Relaxed structures from a DFT study of CF3COOH adsorbed on bare CoSi2(111), ending in a Si-Co-Si trilayer

They can include metastable forms and reference structures, such as a clean host or a free molecule. Learned potentials proposed many of the starting structures, and made any amorphous part.

A slab (C2Co27F3HO2Si54), relaxed in r2SCAN+rVV10 with the first 27 atoms held:
89
Lattice="11.2586 0 0 -5.6293 9.7502 0 0 0 29" pbc="T T F"
Si 0 0 5
Si 3.753 0 5
Si 7.506 0 5
Si -1.876 3.25 5
Si 1.876 3.25 5
Si 5.629 3.25 5
Si -3.753 6.5 5
Si 0 6.5 5
Si 3.753 6.5 5
Co 0 2.167 5.766
Co 3.753 2.167 5.766
Co 7.506 2.167 5.766
Co -1.876 5.417 5.766
Co 1.876 5.417 5.766
Co 5.629 5.417 5.766
Co -3.753 8.667 5.766
Co 0 8.667 5.766
Co 3.753 8.667 5.766
Si 1.876 1.083 6.532
Si 5.629 1.083 6.532
Si 9.382 1.083 6.532
Si 0 4.333 6.532
Si 3.753 4.333 6.532
Si 7.506 4.333 6.532
Si -1.876 7.583 6.532
Si 1.876 7.583 6.532
Si 5.629 7.583 6.532
Si -0.085 2.125 8.016
Si 3.843 2.12 8.009
Si 7.502 2.172 8.04
Si -1.886 5.421 8.049
Si 5.645 5.413 8.041
Si 1.872 5.514 8.018
Si -3.742 8.639 8.039
Si -0.006 8.67 8.036
Si 3.748 8.668 8.043
Co 1.887 1.069 8.833
Co 5.641 7.572 8.839
Co 5.649 1.074 8.88
Co 9.359 1.076 8.89
Co 0.009 4.333 8.88
Co 3.755 4.33 8.862
Co 7.502 4.334 8.862
Co -1.877 7.582 8.86
Co 1.87 7.614 8.881
Si 1.884 3.235 8.959
Si 9.355 3.255 9.642
Si -0.013 6.527 9.649
Si 3.765 6.522 9.589
Si -1.86 9.734 9.639
Si 5.625 9.727 9.565
Si 7.497 0.009 9.71
Si 5.651 3.244 9.651
Si -3.745 6.495 9.665
Si 1.873 1.014 11.126
Co 1.837 3.314 11.078
Si 5.632 7.583 11.135
Si 5.638 1.085 11.165
Si 9.336 1.089 11.195
Si 7.485 4.319 11.168
Si -0.125 4.411 11.18
Si 3.84 4.395 11.156
Si -1.868 7.61 11.165
Si 1.857 7.638 11.172
Co -0.009 0.024 11.838
Co 3.736 6.516 11.874
Co 7.474 0.023 12.047
Co 3.734 0.076 11.957
Co -1.867 3.248 11.952
Co 5.562 3.23 11.974
Co -3.753 6.502 11.964
Co 0.011 6.506 11.968
Si 0.144 2.248 12.427
Si 1.882 5.319 12.382
Si 3.489 2.315 12.515
Si 7.498 2.232 12.633
Si -1.893 5.433 12.639
Si 5.632 5.438 12.599
Si -3.766 8.66 12.562
Si -0.061 8.653 12.633
Si 3.771 8.666 12.565
O 0.965 2.394 13.943
C 2.24 2.851 14.027
O 2.169 4.394 14.023
H 1.554 4.662 14.73
C 2.768 2.545 15.433
F 2.76 1.232 15.648
F 4.015 2.998 15.59
F 2 3.131 16.378

A slab (C2Co27F3HO2Si54), relaxed in r2SCAN+rVV10 with the first 27 atoms held:
89
Lattice="11.2586 0 0 -5.6293 9.7502 0 0 0 29" pbc="T T F"
Si 0 0 5
Si 3.753 0 5
Si 7.506 0 5
Si -1.876 3.25 5
Si 1.876 3.25 5
Si 5.629 3.25 5
Si -3.753 6.5 5
Si 0 6.5 5
Si 3.753 6.5 5
Co 0 2.167 5.766
Co 3.753 2.167 5.766
Co 7.506 2.167 5.766
Co -1.876 5.417 5.766
Co 1.876 5.417 5.766
Co 5.629 5.417 5.766
Co -3.753 8.667 5.766
Co 0 8.667 5.766
Co 3.753 8.667 5.766
Si 1.876 1.083 6.532
Si 5.629 1.083 6.532
Si 9.382 1.083 6.532
Si 0 4.333 6.532
Si 3.753 4.333 6.532
Si 7.506 4.333 6.532
Si -1.876 7.583 6.532
Si 1.876 7.583 6.532
Si 5.629 7.583 6.532
Si 0.003 2.169 8.037
Si 3.761 2.155 8.04
Si 7.517 2.165 8.041
Si -1.869 5.413 8.039
Si 1.866 5.401 8.046
Si 5.636 5.412 8.041
Si -3.744 8.669 8.039
Si 0.004 8.658 8.045
Si 3.757 8.668 8.049
Co 1.878 1.087 8.832
Co 5.646 1.074 8.849
Co 9.391 1.092 8.846
Co 3.752 4.321 8.833
Co 7.518 4.327 8.843
Co -1.867 7.579 8.847
Co 1.871 7.567 8.845
Co 5.643 7.58 8.835
Co -0.011 4.326 8.855
Si 0.008 0.001 9.623
Si 3.756 0 9.604
Si 5.636 3.247 9.602
Si 1.869 3.252 9.632
Si -3.741 6.494 9.629
Si -0.002 6.496 9.639
Si 3.757 6.492 9.601
Si 1.895 9.736 9.623
Si 9.378 3.247 9.666
Si 1.878 1.091 11.119
Si 5.659 1.052 11.135
Si 9.411 1.103 11.128
Si 3.764 4.317 11.127
Si 7.512 4.362 11.124
Si -1.887 7.58 11.148
Si 5.667 7.57 11.115
Si -0.036 4.337 11.153
Si 1.883 7.59 11.152
Co 0.021 0.015 11.921
Co 3.749 0.006 11.885
Co 5.652 3.226 11.89
Co 1.854 3.264 11.923
Co -3.743 6.502 11.934
Co -0.001 6.532 11.942
Co 3.759 6.474 11.886
Co 1.969 9.716 11.914
Co 9.329 3.216 11.995
Si 3.725 2.182 12.517
Si 3.867 8.6 12.478
Si 0.003 2.175 12.596
Si -1.871 5.41 12.606
Si 1.875 5.413 12.561
Si 5.626 5.4 12.563
Si -3.748 8.678 12.591
Si 7.439 2.195 12.731
Si -0.026 8.693 12.663
O 7.385 0.782 13.756
H 4.615 0.901 14.35
C 0.649 9.702 14.295
F 2.331 8.102 14.895
O 5.357 0.699 14.955
C 1.3 8.824 15.375
F 0.393 7.964 15.85
F 1.762 9.556 16.39

A slab (C2Co27F3HO2Si54), relaxed in r2SCAN+rVV10 with the first 27 atoms held:
89
Lattice="11.2586 0 0 -5.6293 9.7502 0 0 0 29" pbc="T T F"
Si 0 0 5
Si 3.753 0 5
Si 7.506 0 5
Si -1.876 3.25 5
Si 1.876 3.25 5
Si 5.629 3.25 5
Si -3.753 6.5 5
Si 0 6.5 5
Si 3.753 6.5 5
Co 0 2.167 5.766
Co 3.753 2.167 5.766
Co 7.506 2.167 5.766
Co -1.876 5.417 5.766
Co 1.876 5.417 5.766
Co 5.629 5.417 5.766
Co -3.753 8.667 5.766
Co 0 8.667 5.766
Co 3.753 8.667 5.766
Si 1.876 1.083 6.532
Si 5.629 1.083 6.532
Si 9.382 1.083 6.532
Si 0 4.333 6.532
Si 3.753 4.333 6.532
Si 7.506 4.333 6.532
Si -1.876 7.583 6.532
Si 1.876 7.583 6.532
Si 5.629 7.583 6.532
Si 0.01 2.146 8.036
Si 3.752 2.159 8.039
Si 7.492 2.167 8.046
Si -1.903 5.426 8.048
Si 1.893 5.399 8.043
Si 5.63 5.415 8.028
Si -3.766 8.661 8.03
Si 3.766 8.668 8.035
Si 0.004 8.681 8.052
Co 1.885 1.066 8.843
Co 9.391 1.085 8.823
Co -0.008 4.319 8.81
Co 1.889 7.577 8.841
Co 5.626 7.574 8.834
Co 5.614 1.09 8.9
Co 3.777 4.316 8.854
Co 7.487 4.329 8.858
Co -1.879 7.612 8.855
Si -0.003 6.492 9.527
Si 7.52 -0.001 9.573
Si 1.878 3.241 9.573
Si 9.373 3.246 9.617
Si 3.77 6.484 9.635
Si 7.503 6.502 9.63
Si 5.625 9.738 9.619
Si 3.743 0.012 9.697
Si 5.639 3.253 9.706
Si 1.832 1.048 11.127
Si 9.395 1.076 11.107
Si -0.01 4.311 11.098
Si 3.761 4.326 11.126
Si -1.877 7.628 11.147
Si 1.935 7.558 11.136
Si 5.62 7.573 11.11
Si 5.595 1.094 11.199
Si 7.487 4.326 11.152
Co 0.001 6.489 11.791
Co 1.867 9.744 11.848
Co -1.872 3.249 11.916
Co 1.862 3.236 11.852
Co -3.72 6.517 11.921
Co 5.611 9.735 11.921
Co 3.764 6.467 11.959
Co 3.716 0.034 12.149
Co 5.647 3.275 12.073
Si 7.584 2.131 12.543
Si -1.856 5.411 12.517
Si 1.845 5.405 12.513
Si 0.077 8.594 12.516
Si -0.012 2.164 12.572
Si 3.642 2.196 12.574
Si 5.685 5.521 12.6
Si -3.836 8.626 12.585
Si 3.742 8.664 12.586
O 4.619 2.731 13.867
C -1.521 9.507 13.919
O -0.428 8.836 14.191
H 4.298 3.522 14.323
F 2.435 1.032 15.048
C 3.41 0.131 15.235
F -2.775 8.783 15.773
F 4.273 0.636 16.119

A slab (C2Co27F3HO2Si54), relaxed in rev-vdW-DF2 with the first 27 atoms held:
89
Lattice="11.3464 0 0 -5.6732 9.8263 0 0 0 29.2262" pbc="T T F"
Si 0 0 5.039
Si 3.782 0 5.039
Si 7.564 0 5.039
Si -1.891 3.275 5.039
Si 1.891 3.275 5.039
Si 5.673 3.275 5.039
Si -3.782 6.551 5.039
Si 0 6.551 5.039
Si 3.782 6.551 5.039
Co 0 2.184 5.811
Co 3.782 2.184 5.811
Co 7.565 2.184 5.811
Co -1.891 5.459 5.811
Co 1.891 5.459 5.811
Co 5.673 5.459 5.811
Co -3.782 8.735 5.811
Co 0 8.735 5.811
Co 3.782 8.735 5.811
Si 1.891 1.091 6.583
Si 5.673 1.091 6.583
Si 9.455 1.091 6.583
Si 0 4.367 6.583
Si 3.782 4.367 6.583
Si 7.564 4.367 6.583
Si -1.891 7.642 6.583
Si 1.891 7.642 6.583
Si 5.673 7.642 6.583
Si 3.866 2.149 8.075
Si -0.075 2.154 8.082
Si 7.562 2.203 8.101
Si -1.896 5.461 8.115
Si 1.887 5.542 8.09
Si 5.685 5.451 8.105
Si -3.771 8.669 8.096
Si -0.005 8.743 8.099
Si 3.776 8.74 8.106
Co 1.907 1.025 8.855
Co 5.696 1.094 8.944
Co 3.776 4.372 8.947
Co 7.562 4.376 8.938
Co -1.884 7.636 8.935
Co 5.68 7.622 8.908
Co 1.883 7.678 8.95
Co 9.435 1.097 8.959
Co 0.018 4.375 8.969
Si 1.901 3.208 9.127
Si 5.675 9.805 9.622
Si 5.691 3.281 9.742
Si 9.431 3.291 9.74
Si -0.006 6.59 9.748
Si 3.787 6.583 9.686
Si -1.874 9.819 9.706
Si 7.557 0.019 9.787
Si -3.774 6.553 9.755
Si 1.887 1.118 11.175
Si 5.692 1.123 11.247
Si 5.674 7.675 11.223
Si 9.396 1.133 11.282
Co 1.845 3.44 11.252
Si 7.54 4.376 11.268
Si -0.138 4.491 11.29
Si 3.872 4.468 11.266
Si -1.881 7.703 11.259
Si 1.873 7.73 11.259
Co -0.007 0.075 11.903
Co 3.755 0.131 12.031
Co 3.769 6.613 11.997
Co 7.531 0.052 12.14
Co -1.888 3.304 12.071
Co 5.605 3.278 12.084
Co -3.783 6.588 12.068
Co 0.005 6.607 12.096
Si 0.153 2.309 12.557
Si 3.504 2.375 12.645
Si 1.899 5.435 12.558
Si 5.675 5.505 12.747
Si -3.799 8.78 12.661
Si 3.807 8.783 12.697
Si 7.553 2.272 12.787
Si -1.913 5.505 12.795
Si -0.072 8.777 12.768
O 0.977 2.422 14.091
C 2.263 2.881 14.187
O 2.221 4.41 14.23
H 1.617 4.676 14.963
C 2.806 2.498 15.577
F 2.783 1.165 15.739
F 4.074 2.929 15.74
F 2.055 3.056 16.571

A slab (C2Co27F3HO2Si54), relaxed in vdW-DF2 with the first 27 atoms held:
89
Lattice="11.6053 0 0 -5.8027 10.0505 0 0 0 29.8932" pbc="T T F"
Si 0 0 5.154
Si 3.869 0 5.154
Si 7.737 0 5.154
Si -1.934 3.35 5.154
Si 1.934 3.35 5.154
Si 5.802 3.35 5.154
Si -3.869 6.7 5.154
Si 0 6.7 5.154
Si 3.869 6.7 5.154
Co 0 2.234 5.944
Co 3.869 2.234 5.944
Co 7.737 2.234 5.944
Co -1.934 5.584 5.944
Co 1.934 5.584 5.944
Co 5.802 5.584 5.944
Co -3.869 8.934 5.944
Co 0 8.934 5.944
Co 3.869 8.934 5.944
Si 1.934 1.116 6.733
Si 5.802 1.116 6.733
Si 9.671 1.116 6.733
Si 0 4.466 6.733
Si 3.869 4.466 6.733
Si 7.737 4.466 6.733
Si -1.934 7.817 6.733
Si 1.934 7.817 6.733
Si 5.802 7.817 6.733
Si -0.055 2.209 8.265
Si 3.909 2.197 8.262
Si 7.73 2.256 8.276
Si -1.937 5.59 8.295
Si 1.931 5.631 8.281
Si 5.835 5.578 8.304
Si -3.864 8.881 8.254
Si -0.013 8.953 8.293
Si 3.88 8.955 8.289
Co 1.926 1.03 9.045
Co 9.644 1.134 9.141
Co -1.946 7.825 9.117
Co 5.823 7.819 9.114
Co 5.809 1.133 9.167
Co 0.013 4.465 9.175
Co 3.865 4.453 9.151
Co 7.765 4.469 9.17
Co 1.937 7.85 9.168
Si 1.936 3.246 9.483
Si 3.896 6.72 9.818
Si 3.865 0.005 9.922
Si 11.595 0.005 9.91
Si -0.023 6.736 9.875
Si 7.73 0.04 10.008
Si -1.929 3.355 10.029
Si 5.833 3.367 9.98
Si -3.862 6.709 9.978
Si 1.924 1.202 11.4
Si 9.624 1.143 11.491
Si 5.805 1.165 11.548
Si -1.978 7.933 11.489
Si 5.856 7.913 11.489
Si 7.79 4.463 11.56
Si -0.095 4.598 11.592
Si 3.988 4.612 11.554
Si 1.905 7.926 11.575
Co 1.947 3.562 11.657
Co 3.892 6.823 12.139
Co -0.064 6.811 12.208
Co 0.011 0.133 12.265
Co 3.797 0.124 12.281
Co -3.852 6.736 12.341
Co 7.717 0.08 12.402
Co 5.786 3.387 12.368
Co -1.828 3.319 12.463
Si 3.693 2.432 12.923
Si 1.928 5.702 12.871
Si 0.297 2.362 13.016
Si 5.795 5.67 13.019
Si -3.907 8.967 13.025
Si -0.068 9.017 13.022
Si 3.91 9.018 12.998
Si 7.746 2.338 13.119
Si -1.945 5.607 13.083
C 2.671 2.213 14.484
O 1.34 2.283 14.492
O 2.086 5.486 14.53
H 1.285 5.449 15.076
F 4.601 1.722 15.795
C 3.231 1.827 15.841
F 2.74 0.623 16.296
F 2.922 2.769 16.795

A slab (C2Co27F3HO2Si54), relaxed in rev-vdW-DF2 with the first 27 atoms held:
89
Lattice="11.3464 0 0 -5.6732 9.8263 0 0 0 29.2262" pbc="T T F"
Si 0 0 5.039
Si 3.782 0 5.039
Si 7.564 0 5.039
Si -1.891 3.275 5.039
Si 1.891 3.275 5.039
Si 5.673 3.275 5.039
Si -3.782 6.551 5.039
Si 0 6.551 5.039
Si 3.782 6.551 5.039
Co 0 2.184 5.811
Co 3.782 2.184 5.811
Co 7.565 2.184 5.811
Co -1.891 5.459 5.811
Co 1.891 5.459 5.811
Co 5.673 5.459 5.811
Co -3.782 8.735 5.811
Co 0 8.735 5.811
Co 3.782 8.735 5.811
Si 1.891 1.091 6.583
Si 5.673 1.091 6.583
Si 9.455 1.091 6.583
Si 0 4.367 6.583
Si 3.782 4.367 6.583
Si 7.564 4.367 6.583
Si -1.891 7.642 6.583
Si 1.891 7.642 6.583
Si 5.673 7.642 6.583
Si 0.011 2.164 8.097
Si 3.779 2.176 8.1
Si 7.548 2.185 8.11
Si 1.907 5.44 8.106
Si -1.917 5.472 8.111
Si 5.674 5.455 8.091
Si -3.794 8.728 8.091
Si 3.797 8.738 8.096
Si 0.005 8.751 8.115
Co 1.9 1.072 8.913
Co 9.464 1.097 8.894
Co 3.806 4.349 8.926
Co -0.01 4.353 8.879
Co 7.548 4.364 8.932
Co 1.906 7.636 8.909
Co 5.671 7.631 8.906
Co -1.892 7.677 8.931
Co 5.656 1.1 8.976
Si -0.001 6.541 9.615
Si 7.579 0 9.658
Si 1.891 3.266 9.665
Si 9.448 3.272 9.706
Si 3.801 6.533 9.716
Si -3.783 6.554 9.716
Si 5.667 9.814 9.702
Si 3.772 0.016 9.793
Si 5.684 3.28 9.793
Si 1.841 1.057 11.212
Si 9.466 1.085 11.198
Si -0.004 4.346 11.185
Si 3.793 4.361 11.221
Si 7.551 4.362 11.245
Si 1.954 7.615 11.217
Si 5.665 7.633 11.201
Si -1.89 7.699 11.244
Si 5.633 1.109 11.297
Co 0.003 6.543 11.896
Co 1.875 9.821 11.95
Co -1.881 3.275 12.023
Co 1.878 3.263 11.961
Co -3.742 6.573 12.024
Co 5.651 9.812 12.023
Co 3.795 6.518 12.059
Co 5.7 3.305 12.167
Co 3.741 0.048 12.273
Si 0.08 8.66 12.633
Si -0.008 2.183 12.709
Si 3.665 2.221 12.712
Si 7.647 2.151 12.676
Si 1.857 5.45 12.652
Si -1.866 5.453 12.654
Si 5.734 5.566 12.726
Si -3.869 8.696 12.717
Si 3.766 8.732 12.714
O 4.672 2.76 14.002
C -1.547 9.578 14.056
O -0.446 8.901 14.323
H 4.365 3.568 14.46
F 2.426 1.012 15.19
C 3.419 0.11 15.376
F -2.811 8.821 15.913
F 4.278 0.622 16.277

A slab (C2Co27F3HO2Si54), relaxed in vdW-DF2 with the first 27 atoms held:
89
Lattice="11.6053 0 0 -5.8027 10.0505 0 0 0 29.8932" pbc="T T F"
Si 0 0 5.154
Si 3.869 0 5.154
Si 7.737 0 5.154
Si -1.934 3.35 5.154
Si 1.934 3.35 5.154
Si 5.802 3.35 5.154
Si -3.869 6.7 5.154
Si 0 6.7 5.154
Si 3.869 6.7 5.154
Co 0 2.234 5.944
Co 3.869 2.234 5.944
Co 7.737 2.234 5.944
Co -1.934 5.584 5.944
Co 1.934 5.584 5.944
Co 5.802 5.584 5.944
Co -3.869 8.934 5.944
Co 0 8.934 5.944
Co 3.869 8.934 5.944
Si 1.934 1.116 6.733
Si 5.802 1.116 6.733
Si 9.671 1.116 6.733
Si 0 4.466 6.733
Si 3.869 4.466 6.733
Si 7.737 4.466 6.733
Si -1.934 7.817 6.733
Si 1.934 7.817 6.733
Si 5.802 7.817 6.733
Si 0.021 2.209 8.277
Si 3.852 2.216 8.296
Si 7.734 2.219 8.299
Si -1.93 5.626 8.286
Si 1.91 5.562 8.28
Si 5.808 5.585 8.279
Si -3.879 8.921 8.267
Si 0.012 8.919 8.292
Si 3.886 8.928 8.28
Co 1.943 1.083 9.133
Co 9.689 1.114 9.11
Co -0.023 4.445 9.09
Co 3.851 4.464 9.106
Co 7.761 4.474 9.111
Co 1.947 7.792 9.109
Co 5.807 7.802 9.12
Co 5.785 1.091 9.204
Co -1.931 7.869 9.156
Si 5.797 3.375 9.789
Si 1.964 10.024 9.848
Si 1.924 3.337 9.886
Si -3.857 6.704 9.947
Si -0.002 6.681 9.867
Si 3.885 6.683 9.931
Si 9.677 3.334 9.95
Si 5.802 10.032 9.955
Si 3.844 0.016 10.09
Si 1.902 1.07 11.51
Si 9.68 1.091 11.479
Si -0.004 4.439 11.46
Si 3.861 4.45 11.493
Si 7.793 4.476 11.482
Si 2.002 7.752 11.472
Si 5.798 7.782 11.471
Si -1.944 7.867 11.532
Si 5.711 1.064 11.63
Co 5.839 3.335 12.086
Co 1.922 3.307 12.222
Co -0.005 6.686 12.197
Co 1.911 10.017 12.188
Co -1.913 3.326 12.324
Co -3.832 6.694 12.314
Co 3.883 6.657 12.31
Co 5.779 10.021 12.324
Co 3.784 0.033 12.649
Si 7.772 2.213 12.906
Si 0.09 8.839 12.934
Si -0.007 2.221 13.033
Si -1.915 5.547 13.002
Si 1.903 5.559 12.978
Si 5.839 5.589 12.959
Si -3.993 8.852 13.041
Si 3.844 8.913 13.008
Si 3.86 2.34 13.091
C -1.572 9.736 14.451
O -0.426 9.104 14.649
O 4.252 2.662 14.702
H 3.895 3.473 15.098
F 2.374 0.633 15.697
C -2.298 9.923 15.806
F -2.691 8.682 16.274
F 4.307 0.432 16.753
